Relaxed crystal structures

Cs2CrVF6 (C2/m), relaxed in r2SCAN+U:
{"group": "C2/m", "cell": {"a": 11.092, "b": 6.186, "c": 5.466, "beta": 91.01}, "sites": [["V", "2a", 0, 0, 0], ["Cr", "2c", 0, 0, 0.5], ["Cs", "4i", 0.3269, 0, 0.7547], ["F", "4i", 0.1576, 0, 0.2037], ["F", "8j", -0.063, 0.2176, 0.2615]]}

Cs2TiVF6 (C2/m), relaxed in r2SCAN+U:
{"group": "C2/m", "cell": {"a": 11.016, "b": 6.273, "c": 5.437, "beta": 88.08}, "sites": [["V", "2a", 0, 0, 0], ["Ti", "2c", 0, 0, 0.5], ["Cs", "4i", 0.3339, 0, 0.7666], ["F", "4i", 0.1467, 0, 0.2298], ["F", "8j", -0.0727, 0.2206, 0.2514]]}

LiNbVF6 (P42nm), relaxed in r2SCAN+U:
{"group": "P4_2nm", "cell": {"a": 4.82, "c": 9.424}, "sites": [["Li", "2a", 0, 0, 0], ["V", "2a", 0, 0, 0.3381], ["Nb", "2a", 0, 0, 0.6667], ["F", "4c", 0.2914, 0.2914, 0.0007], ["F", "4c", 0.3024, 0.3024, 0.3376], ["F", "4c", 0.3029, 0.3029, 0.6686]]}

FeVF6 (R-3), relaxed in HSE06:
{"group": "R-3", "cell": {"a": 5.278, "c": 13.382}, "sites": [["V", "3a", 0, 0, 0], ["Fe", "3b", 0, 0, 0.5], ["F", "18f", 0.0876, 0.3325, 0.0836]]}
